Relaxed point defects in Sr4Sc2O6Te (I4/mmm)

Each is one defect in a periodic cell, named by the atoms that it adds and removes. Nearby atoms may have rearranged, and its site needn't be the most stable one. Unless it was free, the lattice is the bulk crystal's, which may come from another functional.

Sc in place of one O atom (O53Sc19Sr36Te9, charge -2, atomic moments summing to 0.4 μB), relaxed in r2SCAN+rVV10:
117
Lattice="12.2481 0 0 0 12.2481 0 6.1241 6.1241 13.4718" pbc="T T T"
Te 0.041 4.052 0.005
Te 8.159 4.057 0.014
Te 0.042 8.198 0.003
Te 8.154 8.192 0.013
Te 4.116 4.04 0.075
Te 4.116 8.205 0.074
Sr 10.227 2.046 1.82
Sr 2.112 6.125 1.793
Sr 6.123 6.124 1.832
Sr 10.2 6.125 1.803
Sr 10.226 10.202 1.821
Sr 2.007 1.966 1.886
Sr 6.171 1.985 1.882
Sr 2.007 10.282 1.885
Sr 6.171 10.26 1.881
O 12.31 6.125 3.187
O 2.072 4.054 3.314
O 8.132 6.123 3.272
O 2.072 8.196 3.314
O 6.13 12.246 3.32
O 4.08 2.027 3.413
O 12.157 2.04 3.447
O 6.143 4.045 3.422
O 10.227 4.166 3.363
O 4.109 6.124 3.365
O 10.226 8.084 3.364
O 6.143 8.202 3.426
O 4.079 10.221 3.416
O 12.158 10.209 3.449
O 8.283 2.024 3.466
O 8.281 10.222 3.469
O 1.984 12.249 3.518
Sc 12.306 4.131 3.585
Sc 12.307 8.12 3.585
Sc 4.101 4.08 3.67
Sc 8.164 4.105 3.677
Sc 8.165 8.142 3.678
Sc 4.101 8.168 3.671
Sc 4.067 12.249 3.738
Sc 8.212 12.248 3.942
Sc 12.139 12.249 3.935
O 10.181 12.245 4.747
Sr 10.303 2.543 5.344
Sr 10.243 6.123 5.32
Sr 10.304 9.704 5.348
Sr 6.192 6.123 5.386
Sr 14.333 6.125 5.378
Sr 14.324 10.066 5.405
Sr 6.022 10.281 5.419
Sr 6.023 14.218 5.419
Sr 14.323 14.43 5.407
O 12.351 4.254 5.57
O 12.351 7.995 5.57
O 4.004 4.119 5.654
O 8.248 4.29 5.655
O 8.251 7.951 5.656
O 4.001 8.125 5.653
O 4.199 12.25 5.702
O 7.462 12.25 5.754
Sc 10.28 12.25 6.79
O 9.321 10.53 7.515
O 9.326 13.965 7.52
O 10.651 6.127 7.629
O 5.994 6.129 7.761
O 14.289 6.126 7.812
O 14.635 10.158 7.843
O 14.636 14.339 7.846
O 5.943 10.126 7.871
O 5.941 14.367 7.871
Sr 12.408 4.181 8.021
Sr 12.408 8.064 8.021
Sr 8.086 3.878 8.062
Sr 4.126 4.093 8.073
Sr 4.127 8.154 8.071
Sr 8.085 8.369 8.061
Sr 4.126 12.25 8.115
Sr 7.613 12.248 8.124
Sr 12.994 12.249 8.061
Sc 10.284 10.446 9.409
Sc 10.283 14.052 9.415
Sc 10.268 6.125 9.526
Sc 6.175 6.125 9.734
O 10.255 8.258 9.702
O 10.254 16.239 9.701
Sc 14.32 6.125 9.815
Sc 14.384 10.168 9.828
Sc 14.384 14.328 9.833
O 8.248 6.124 9.896
Sc 6.095 10.171 9.877
Sc 6.094 14.326 9.878
O 12.319 10.265 10.004
O 12.319 14.231 10.005
O 12.251 6.124 10.101
O 16.362 6.124 10.083
O 6.182 8.143 10.096
O 14.298 8.149 10.103
O 8.148 10.252 10.068
O 6.017 12.248 10.094
O 14.452 12.248 10.118
O 8.148 14.245 10.067
O 14.298 16.348 10.102
O 6.181 16.354 10.091
O 16.36 10.139 10.318
O 10.194 12.248 10.336
O 16.36 14.358 10.32
Sr 8.309 8.208 11.481
Sr 12.181 8.225 11.498
Sr 8.308 16.288 11.482
Sr 12.181 16.273 11.498
Sr 8.203 12.249 11.606
Sr 12.26 12.247 11.572
Sr 16.37 8.1 11.653
Sr 16.348 12.247 11.694
Sr 16.369 16.398 11.653
Te 6.211 6.126 13.356
Te 10.228 6.123 13.417
Te 14.284 6.122 13.412

Sc in place of one Te atom (O54Sc19Sr36Te8, charge +1, atomic moments summing to 1.2 μB), loosely relaxed in r2SCAN+rVV10:
117
Lattice="12.2481 0 0 0 12.2481 0 6.1241 6.1241 13.4718" pbc="T T T"
Te 8.141 4.102 0.003
Sr 2.082 2.06 1.935
Sr 6.129 2.06 1.884
Sr 2.057 6.12 1.884
Sr 6.109 6.122 1.872
Sr 10.202 6.122 1.887
Sr 2.061 10.196 1.929
Sr 6.13 10.196 1.882
Sr 10.138 2.132 1.971
Sr 10.166 10.131 1.951
O 8.155 6.125 3.311
O 12.26 6.117 3.35
O 6.149 12.247 3.342
O 10.19 12.252 3.304
O 4.104 2.031 3.38
O 12.238 2.055 3.421
O 2.054 4.084 3.375
O 6.116 4.09 3.395
O 2.048 8.163 3.367
O 6.116 8.165 3.405
O 4.094 10.218 3.363
O 8.151 2.064 3.492
O 10.201 4.112 3.506
O 4.079 6.126 3.501
O 10.207 8.133 3.475
O 8.16 10.187 3.466
O 12.24 10.193 3.46
O 2.046 12.253 3.563
Sc 4.09 4.078 3.736
Sc 12.261 4.093 3.744
Sc 8.149 8.138 3.745
Sc 12.259 8.146 3.741
Sc 4.084 8.174 3.73
Sc 4.108 12.247 3.731
Sc 8.171 12.246 3.722
Sc 12.229 12.252 3.718
Sc 8.139 4.119 3.761
Sr 6.182 6.135 5.411
Sr 10.142 6.137 5.399
Sr 14.237 6.126 5.397
Sr 14.3 10.135 5.374
Sr 6.062 10.214 5.39
Sr 10.205 10.307 5.39
Sr 10.21 14.193 5.402
Sr 6.06 14.277 5.39
Sr 14.293 14.371 5.385
O 4.064 3.897 5.701
O 12.439 4.105 5.702
O 8.076 4.306 5.72
O 8.116 7.956 5.707
O 12.418 8.092 5.699
O 4.044 8.358 5.696
O 4.3 12.228 5.692
O 8.31 12.23 5.688
O 11.961 12.274 5.689
O 14.195 10.429 7.737
O 14.234 14.073 7.748
O 10.44 6.108 7.765
O 14.469 6.111 7.787
O 5.828 6.158 7.779
O 10.188 10.02 7.756
O 6.309 10.199 7.769
O 6.292 14.211 7.761
O 10.17 14.48 7.765
Sr 12.302 12.256 8.049
Sr 8.181 4.002 8.079
Sr 12.192 4.092 8.075
Sr 4.087 4.173 8.066
Sr 4.088 8.078 8.059
Sr 8.18 8.244 8.071
Sr 12.191 8.155 8.071
Sr 8.105 12.241 8.069
Sr 4.014 12.256 8.059
Sc 6.111 6.123 9.748
Sc 10.238 6.12 9.723
Sc 6.139 10.206 9.729
Sc 10.217 10.202 9.719
Sc 14.257 10.245 9.692
Sc 6.135 14.264 9.719
Sc 10.209 14.295 9.729
Sc 14.269 14.255 9.708
Sc 14.306 6.121 9.752
O 8.177 6.127 9.865
O 16.323 10.239 9.948
O 14.273 8.189 9.968
O 10.202 12.248 9.961
O 16.328 14.247 9.978
O 6.111 16.312 9.99
O 14.289 16.306 9.99
O 12.282 6.118 10.117
O 6.115 8.169 10.094
O 10.235 8.154 10.082
O 8.182 10.203 10.087
O 12.239 10.213 10.07
O 6.139 12.233 10.107
O 14.274 12.247 10.147
O 8.174 14.286 10.093
O 12.24 14.288 10.057
O 10.222 16.34 10.097
O 16.328 6.127 10.227
Sr 8.224 8.187 11.521
Sr 16.238 8.281 11.499
Sr 16.277 16.229 11.507
Sr 8.189 16.315 11.52
Sr 12.255 8.179 11.582
Sr 8.182 12.244 11.58
Sr 12.236 12.246 11.595
Sr 16.322 12.247 11.573
Sr 12.259 16.317 11.584
Sc 18.173 6.215 13.411
Te 14.522 6.137 13.467
Te 18.352 10.009 13.466
Te 10.212 10.22 13.468
Te 10.213 14.288 13.463
Te 14.268 14.283 13.468
Te 6.128 14.443 13.459
Te 10.063 18.36 13.467

Sc in place of one Te atom (O54Sc19Sr36Te8, charge +3, atomic moments summing to 1.1 μB), loosely relaxed in r2SCAN+rVV10:
117
Lattice="12.2481 0 0 0 12.2481 0 6.1241 6.1241 13.4718" pbc="T T T"
Te 4.07 4.075 -0.001
Sr 2.06 2.068 1.914
Sr 6.126 2.081 1.886
Sr 2.087 6.116 1.884
Sr 6.113 6.107 1.86
Sr 10.165 6.122 1.905
Sr 6.12 10.179 1.904
Sr 10.198 2.16 1.98
Sr 2.168 10.19 1.975
Sr 10.039 10.031 2.1
O 4.085 2.045 3.319
O 12.263 6.16 3.273
O 6.113 8.148 3.32
O 12.241 10.2 3.271
O 10.213 12.23 3.268
O 6.155 12.271 3.338
O 8.183 2.059 3.401
O 2.041 4.085 3.375
O 6.124 4.073 3.445
O 10.214 4.134 3.418
O 4.08 6.115 3.45
O 8.142 6.12 3.379
O 2.067 8.173 3.39
O 2.044 12.248 3.434
O 12.24 2.05 3.503
O 4.13 10.217 3.459
O 8.107 10.186 3.53
O 10.179 8.118 3.583
Sc 4.085 4.077 3.716
Sc 8.154 4.105 3.748
Sc 12.264 4.126 3.732
Sc 4.108 8.15 3.739
Sc 12.268 8.167 3.727
Sc 12.236 12.23 3.729
Sc 4.115 12.272 3.724
Sc 8.175 12.265 3.735
Sc 8.099 8.115 3.815
Sr 6.11 6.15 5.418
Sr 10.219 6.058 5.407
Sr 14.249 6.137 5.396
Sr 6.096 10.142 5.412
Sr 14.241 10.174 5.396
Sr 10.225 10.27 5.432
Sr 6.083 14.294 5.398
Sr 10.142 14.28 5.401
Sr 14.384 14.302 5.368
O 4.017 3.909 5.681
O 8.266 4.122 5.707
O 12.274 4.341 5.682
O 4.201 8.195 5.7
O 12.424 8.211 5.68
O 12.114 12.017 5.672
O 8.333 12.334 5.686
O 4.157 12.43 5.679
O 7.877 8.061 5.754
O 14.003 14.185 7.706
O 5.986 5.894 7.79
O 14.462 6.207 7.775
O 10.28 6.306 7.783
O 10.141 10.031 7.777
O 14.389 10.245 7.754
O 6.148 10.464 7.78
O 6.301 14.338 7.781
O 10.325 14.32 7.76
Sr 4.1 4.146 8.027
Sr 12.235 12.272 8.043
Sr 8.119 4.049 8.066
Sr 12.22 4.017 8.051
Sr 4.02 8.155 8.061
Sr 8.257 8.177 8.094
Sr 12.205 8.169 8.064
Sr 4.094 12.183 8.056
Sr 8.123 12.262 8.066
Sc 14.223 14.238 9.645
Sc 6.111 6.105 9.733
Sc 10.238 6.147 9.737
Sc 14.3 6.14 9.725
Sc 6.139 10.25 9.73
Sc 10.208 10.2 9.741
Sc 14.278 10.227 9.712
Sc 6.144 14.292 9.733
Sc 10.232 14.272 9.721
O 16.304 14.242 9.877
O 14.232 16.309 9.932
O 8.167 6.123 10.027
O 6.114 8.174 9.959
O 12.247 10.196 10.015
O 16.337 10.259 10.045
O 10.204 12.237 10.01
O 10.254 16.341 10.001
O 12.279 6.146 10.122
O 10.209 8.168 10.143
O 14.308 8.182 10.06
O 8.165 10.209 10.085
O 14.267 12.243 10.081
O 8.192 14.297 10.071
O 12.237 14.271 10.139
O 16.337 6.106 10.198
O 6.139 12.285 10.188
O 6.117 16.324 10.192
Sr 16.162 16.153 11.361
Sr 8.182 8.192 11.547
Sr 16.321 8.285 11.483
Sr 8.292 16.314 11.487
Sr 12.25 8.203 11.575
Sr 8.21 12.241 11.576
Sr 12.24 12.232 11.599
Sr 16.289 12.248 11.557
Sr 12.245 16.302 11.556
Te 18.362 10.114 13.467
Te 14.292 10.153 13.469
Te 10.148 14.288 13.465
Te 14.286 14.284 13.466
Te 18.322 14.886 13.468
Sc 17.82 17.833 13.457
Te 14.881 18.309 13.462
Te 10.126 18.352 13.465

Sc in place of one Te atom (O54Sc19Sr36Te8, charge -1, atomic moments summing to 1.1 μB), loosely relaxed in r2SCAN+rVV10:
117
Lattice="12.2481 0 0 0 12.2481 0 6.1241 6.1241 13.4718" pbc="T T T"
Te 0.006 8.308 0.002
Sc 12.123 12.237 0.018
Sr 2.064 2.04 1.913
Sr 6.131 2.056 1.871
Sr 10.187 2.056 1.946
Sr 2.056 6.125 1.865
Sr 6.124 6.125 1.863
Sr 10.196 6.125 1.869
Sr 2.07 10.21 1.926
Sr 6.131 10.195 1.872
Sr 10.178 10.187 1.951
O 12.252 6.124 3.304
O 6.126 12.251 3.311
O 4.104 2.048 3.425
O 8.145 2.05 3.434
O 2.049 4.096 3.42
O 6.125 4.09 3.375
O 10.201 4.103 3.433
O 4.088 6.125 3.375
O 8.16 6.125 3.374
O 10.201 8.145 3.438
O 2.05 8.154 3.42
O 6.125 8.16 3.375
O 4.103 10.203 3.426
O 8.144 10.201 3.442
O 12.248 2.071 3.511
O 12.254 10.18 3.526
O 2.079 12.248 3.55
O 10.166 12.252 3.572
Sc 12.246 12.251 3.622
Sc 4.094 4.094 3.736
Sc 8.155 4.097 3.742
Sc 12.251 4.105 3.723
Sc 12.252 8.144 3.726
Sc 4.095 8.156 3.736
Sc 8.153 8.152 3.745
Sc 4.112 12.25 3.737
Sc 8.138 12.251 3.745
Sr 6.123 6.125 5.41
Sr 10.238 6.125 5.39
Sr 14.262 6.124 5.386
Sr 6.125 10.23 5.397
Sr 10.253 10.257 5.372
Sr 14.247 10.255 5.363
Sr 10.254 14.241 5.373
Sr 14.243 14.242 5.362
Sr 6.123 14.271 5.396
O 4.127 4.127 5.704
O 8.116 4.135 5.71
O 12.251 4.19 5.688
O 12.252 8.044 5.689
O 4.129 8.123 5.704
O 8.115 8.115 5.712
O 4.209 12.248 5.699
O 8.036 12.25 5.706
O 12.244 12.255 5.683
O 14.237 10.251 7.749
O 6.119 6.119 7.778
O 10.331 6.123 7.762
O 14.159 6.122 7.754
O 10.254 10.247 7.757
O 6.127 10.318 7.773
O 6.127 14.181 7.771
O 10.25 14.24 7.757
O 14.241 14.236 7.75
Sr 4.127 4.13 8.09
Sr 8.119 4.13 8.096
Sr 12.245 4.101 8.064
Sr 4.128 8.114 8.088
Sr 8.118 8.115 8.099
Sr 12.245 8.141 8.065
Sr 4.112 12.247 8.071
Sr 8.136 12.247 8.075
Sr 12.246 12.245 8.052
Sc 10.234 6.122 9.725
Sc 14.26 6.122 9.714
Sc 6.125 10.226 9.738
Sc 10.217 10.215 9.725
Sc 14.275 10.217 9.716
Sc 6.125 14.268 9.735
Sc 10.216 14.276 9.725
Sc 14.277 14.274 9.718
Sc 6.119 6.12 9.84
O 8.201 6.121 9.909
O 16.287 6.123 9.886
O 6.122 8.19 9.946
O 10.226 8.169 10.035
O 14.266 8.171 10.024
O 8.172 10.218 10.039
O 16.322 10.226 10.025
O 8.172 14.275 10.038
O 16.324 14.267 10.023
O 6.125 16.3 9.95
O 10.229 16.323 10.033
O 14.264 16.321 10.021
O 12.249 6.122 10.149
O 12.247 10.21 10.087
O 10.21 12.246 10.087
O 14.283 12.245 10.085
O 12.247 14.28 10.084
O 6.125 12.248 10.153
Sr 8.191 8.164 11.542
Sr 16.299 8.187 11.51
Sr 8.191 16.334 11.536
Sr 16.301 16.311 11.512
Sr 12.254 8.175 11.589
Sr 8.177 12.249 11.595
Sr 12.248 12.247 11.598
Sr 16.317 12.249 11.59
Sr 12.255 16.315 11.589
Te 10.174 6.124 13.469
Te 14.473 6.136 13.466
Te 18.365 10.104 13.459
Te 10.207 10.196 13.469
Te 14.291 10.192 13.466
Te 10.199 14.298 13.47
Te 14.291 14.295 13.467

Sc in place of one Te atom (O54Sc19Sr36Te8, charge -3, atomic moments summing to 1.8 μB), loosely relaxed in r2SCAN+rVV10:
117
Lattice="12.2481 0 0 0 12.2481 0 6.1241 6.1241 13.4718" pbc="T T T"
Sr 2.064 2.019 1.911
Sr 6.123 2.045 1.863
Sr 10.186 2.013 1.922
Sr 2.049 6.122 1.861
Sr 6.124 6.124 1.862
Sr 10.2 6.122 1.861
Sr 2.057 10.234 1.919
Sr 6.124 10.206 1.864
Sr 10.185 10.229 1.91
O 12.248 6.123 3.311
O 6.124 12.25 3.297
O 6.125 4.092 3.367
O 10.199 4.103 3.447
O 4.087 6.125 3.364
O 8.162 6.123 3.362
O 2.049 8.144 3.446
O 6.123 8.156 3.365
O 4.114 2.049 3.468
O 8.138 2.049 3.459
O 2.05 4.106 3.453
O 10.198 8.14 3.454
O 4.109 10.201 3.457
O 8.134 10.2 3.468
O 12.248 10.169 3.546
O 12.246 2.078 3.551
O 2.093 12.247 3.626
Sc 12.247 12.249 3.568
O 10.154 12.251 3.633
Sc 4.095 4.094 3.745
Sc 8.154 4.094 3.741
Sc 12.249 4.102 3.721
Sc 12.247 8.145 3.719
Sc 4.094 8.156 3.74
Sc 8.153 8.155 3.742
Sc 4.118 12.249 3.753
Sc 8.129 12.249 3.754
Sr 6.123 6.127 5.415
Sr 10.24 6.126 5.383
Sr 14.255 6.125 5.382
Sr 6.122 10.242 5.402
Sr 10.288 10.271 5.354
Sr 14.207 10.273 5.361
Sr 10.281 14.231 5.359
Sr 14.209 14.225 5.354
Sr 6.122 14.256 5.401
O 4.151 4.16 5.713
O 8.106 4.154 5.711
O 12.247 4.198 5.688
O 4.147 8.091 5.709
O 8.099 8.082 5.712
O 12.25 8.05 5.688
O 4.277 12.244 5.715
O 12.257 12.239 5.692
O 7.969 12.252 5.716
O 10.402 6.122 7.747
O 14.094 6.128 7.747
O 10.273 10.291 7.749
O 14.22 14.213 7.747
O 6.117 6.131 7.769
O 6.122 10.322 7.774
O 14.227 10.28 7.753
O 6.125 14.173 7.773
O 10.267 14.216 7.751
Sr 12.249 12.246 8.047
Sr 4.163 4.147 8.106
Sr 8.091 4.141 8.103
Sr 12.25 4.116 8.06
Sr 4.164 8.099 8.1
Sr 8.085 8.101 8.106
Sr 12.25 8.13 8.061
Sr 4.117 12.246 8.079
Sr 8.133 12.245 8.079
Sc 10.243 6.123 9.709
Sc 14.254 6.123 9.71
Sc 6.125 10.226 9.743
Sc 10.219 10.218 9.719
Sc 14.279 10.216 9.722
Sc 6.124 14.269 9.741
Sc 10.218 14.278 9.721
Sc 14.278 14.278 9.716
O 8.217 6.122 9.829
O 16.279 6.125 9.835
Sc 6.125 6.123 9.892
O 6.123 8.202 9.915
O 6.126 16.293 9.91
O 10.238 8.172 9.992
O 14.263 8.171 10.004
O 8.174 10.232 10.006
O 16.323 10.227 10.016
O 8.173 14.269 10.014
O 16.322 14.265 10.007
O 10.233 16.323 10.002
O 14.258 16.323 9.993
O 12.249 10.216 10.095
O 10.21 12.248 10.1
O 14.286 12.247 10.096
O 12.248 14.28 10.094
O 12.248 6.122 10.164
O 6.124 12.248 10.151
Sr 8.189 8.145 11.548
Sr 16.313 8.137 11.54
Sr 8.182 16.36 11.543
Sr 12.248 8.167 11.596
Sr 8.172 12.248 11.599
Sr 12.249 12.249 11.598
Sr 16.323 12.248 11.6
Sr 12.247 16.326 11.597
Sr 16.309 16.35 11.55
Sc 6.124 6.129 13.467
Te 10.157 6.121 13.467
Te 14.339 6.13 13.467
Te 6.123 10.086 13.466
Te 10.19 10.192 13.466
Te 14.306 10.195 13.466
Te 10.188 14.302 13.464
Te 14.308 14.306 13.467
Te 6.126 14.393 13.465

Sc in place of one Te atom (O54Sc19Sr36Te8, charge +2, atomic moments summing to 0.8 μB), relaxed in r2SCAN+rVV10:
117
Lattice="12.2481 0 0 0 12.2481 0 6.1241 6.1241 13.4718" pbc="T T T"
Sr 6.135 2.068 1.893
Sr 2.075 6.119 1.885
Sr 6.106 6.132 1.865
Sr 10.187 6.121 1.901
Sr 10.195 10.099 1.942
Sr 2.044 10.197 1.894
Sr 6.136 10.186 1.874
Sr 2.138 2.035 1.979
Sr 10.058 2.18 2.08
O 8.148 6.129 3.317
O 12.269 6.099 3.335
O 2.049 8.166 3.348
O 4.089 10.216 3.341
O 6.161 12.236 3.329
O 10.2 12.251 3.259
O 4.13 2.028 3.397
O 12.23 2.046 3.381
O 2.059 4.069 3.368
O 6.114 4.099 3.392
O 6.117 8.172 3.403
O 8.179 10.184 3.445
O 12.243 10.195 3.432
O 8.125 2.07 3.545
O 10.193 4.129 3.547
O 4.074 6.127 3.499
O 10.211 8.121 3.474
O 2.047 12.251 3.537
Sc 4.095 4.084 3.743
Sc 8.148 8.139 3.742
Sc 12.268 8.136 3.729
Sc 4.082 8.177 3.711
Sc 4.118 12.233 3.728
Sc 8.177 12.231 3.724
Sc 12.227 12.254 3.725
Sc 8.118 4.139 3.804
Sc 12.269 4.081 3.754
Sr 10.139 6.139 5.41
Sr 14.24 6.115 5.398
Sr 6.168 6.153 5.416
Sr 14.303 10.131 5.36
Sr 6.069 10.202 5.389
Sr 10.209 10.285 5.393
Sr 10.201 14.194 5.433
Sr 6.06 14.276 5.401
Sr 14.31 14.368 5.401
O 4.06 3.898 5.704
O 12.456 4.081 5.703
O 8.056 4.336 5.748
O 8.113 7.969 5.703
O 12.422 8.089 5.687
O 4.045 8.36 5.679
O 4.304 12.219 5.685
O 8.342 12.212 5.683
O 11.957 12.281 5.679
O 14.178 10.459 7.711
O 10.425 6.094 7.778
O 14.469 6.089 7.778
O 5.835 6.156 7.782
O 10.182 10.02 7.757
O 6.331 10.202 7.759
O 14.237 14.09 7.757
O 6.298 14.214 7.775
O 10.167 14.485 7.78
Sr 4.078 8.069 8.027
Sr 12.291 12.275 8.045
Sr 8.178 4.008 8.1
Sr 12.192 4.079 8.073
Sr 4.086 4.161 8.068
Sr 8.185 8.243 8.061
Sr 12.183 8.151 8.062
Sr 8.114 12.238 8.062
Sr 4.013 12.263 8.052
Sc 6.103 6.129 9.737
Sc 10.24 6.107 9.734
Sc 14.302 6.107 9.735
Sc 6.143 10.205 9.708
Sc 10.217 10.206 9.718
Sc 14.24 10.262 9.656
Sc 6.142 14.258 9.733
Sc 10.204 14.301 9.748
Sc 14.27 14.262 9.718
O 8.169 6.125 9.928
O 14.248 8.194 9.918
O 16.315 10.252 9.912
O 10.196 12.25 9.96
O 16.333 14.244 9.988
O 6.117 16.318 10.031
O 14.303 16.307 10.014
O 12.285 6.11 10.13
O 6.105 8.169 10.082
O 10.253 8.15 10.066
O 8.181 10.192 10.095
O 12.236 10.222 10.068
O 6.143 12.223 10.126
O 14.269 12.252 10.143
O 8.172 14.289 10.113
O 12.239 14.296 10.057
O 10.212 16.339 10.122
O 16.325 6.128 10.203
Sr 16.181 8.305 11.383
Sr 8.261 8.158 11.485
Sr 16.317 16.223 11.518
Sr 12.259 8.189 11.569
Sr 8.198 12.244 11.575
Sr 16.308 12.245 11.56
Sr 12.23 12.257 11.596
Sr 8.167 16.318 11.568
Sr 12.261 16.308 11.587
Te 10.155 6.136 13.468
Te 14.7 6.18 13.467
Sc 17.955 6.638 13.463
Te 18.329 9.718 13.465
Te 10.17 10.201 13.468
Te 14.281 10.229 13.467
Te 18.363 14.248 13.467
Te 10.199 14.306 13.467
Te 14.289 14.325 13.464

Sc in place of one Te atom (O54Sc19Sr36Te8, charge -2, atomic moments summing to 1.4 μB), loosely relaxed in r2SCAN+rVV10:
117
Lattice="12.2481 0 0 0 12.2481 0 6.1241 6.1241 13.4718" pbc="T T T"
Sr 6.123 2.049 1.863
Sr 2.053 2.055 1.912
Sr 10.201 2.051 1.915
Sr 2.047 6.126 1.864
Sr 6.122 6.124 1.866
Sr 10.203 6.128 1.866
Sr 2.049 10.204 1.924
Sr 6.124 10.202 1.863
Sr 10.186 10.192 1.925
O 12.249 6.126 3.317
O 6.125 12.25 3.304
O 4.108 2.049 3.447
O 8.146 2.049 3.439
O 2.049 4.111 3.446
O 6.125 4.09 3.372
O 10.2 4.106 3.439
O 4.088 6.126 3.372
O 8.159 6.124 3.369
O 2.048 8.146 3.438
O 6.122 8.159 3.372
O 4.104 10.201 3.439
O 10.198 8.139 3.452
O 8.137 10.199 3.454
O 12.248 2.081 3.556
O 12.247 10.168 3.563
O 2.081 12.25 3.562
O 10.168 12.25 3.559
Sc 12.248 12.25 3.593
Sc 4.094 4.095 3.743
Sc 8.155 4.094 3.741
Sc 12.25 4.109 3.733
Sc 12.249 8.142 3.735
Sc 4.093 8.157 3.741
Sc 8.152 8.153 3.747
Sc 4.11 12.25 3.737
Sc 8.139 12.249 3.736
Sr 6.123 6.125 5.411
Sr 10.234 6.126 5.392
Sr 14.263 6.125 5.393
Sr 6.125 10.241 5.394
Sr 10.268 10.263 5.361
Sr 14.228 10.262 5.359
Sr 10.27 14.234 5.357
Sr 14.229 14.237 5.356
Sr 6.124 14.258 5.392
O 4.137 4.14 5.711
O 8.112 4.142 5.71
O 12.248 4.208 5.699
O 12.252 8.037 5.7
O 4.133 8.11 5.71
O 8.107 8.098 5.714
O 4.233 12.245 5.701
O 8.02 12.249 5.7
O 12.248 12.247 5.683
O 10.255 14.232 7.748
O 14.238 14.231 7.748
O 6.119 6.128 7.776
O 10.346 6.125 7.766
O 14.152 6.125 7.765
O 6.125 10.323 7.767
O 10.26 10.265 7.753
O 14.236 10.263 7.75
O 6.124 14.163 7.763
Sr 12.249 12.246 8.047
Sr 4.138 4.133 8.1
Sr 8.109 4.132 8.096
Sr 12.248 4.118 8.068
Sr 4.143 8.111 8.098
Sr 8.107 8.114 8.104
Sr 12.248 8.129 8.069
Sr 4.11 12.246 8.07
Sr 8.137 12.245 8.07
Sc 10.232 6.124 9.731
Sc 14.265 6.123 9.73
Sc 6.124 10.229 9.732
Sc 10.218 10.216 9.721
Sc 14.277 10.217 9.718
Sc 6.122 14.264 9.726
Sc 10.219 14.276 9.716
Sc 14.278 14.277 9.715
Sc 6.123 6.121 9.853
O 8.2 6.122 9.912
O 16.296 6.123 9.913
O 6.123 8.201 9.911
O 6.124 16.291 9.895
O 10.225 8.172 10.023
O 14.272 8.172 10.023
O 8.173 10.226 10.024
O 16.323 10.227 10.025
O 8.172 14.267 10.02
O 16.323 14.268 10.021
O 10.227 16.322 10.018
O 14.27 16.322 10.018
O 12.248 10.212 10.088
O 6.123 12.248 10.141
O 10.211 12.247 10.089
O 14.285 12.247 10.087
O 12.248 14.282 10.084
O 12.249 6.123 10.15
Sr 16.323 8.178 11.542
Sr 8.18 16.314 11.527
Sr 8.166 8.17 11.559
Sr 12.248 8.17 11.598
Sr 8.169 12.248 11.597
Sr 12.249 12.248 11.592
Sr 16.325 12.252 11.597
Sr 12.25 16.322 11.596
Sr 16.322 16.323 11.553
Te 14.361 6.14 13.459
Te 10.2 10.203 13.461
Te 14.293 10.204 13.463
Te 18.353 10.156 13.462
Te 10.201 14.295 13.462
Te 14.295 14.292 13.461
Te 6.139 14.386 13.46
Sc 6.15 18.318 13.455
Te 10.127 18.355 13.456
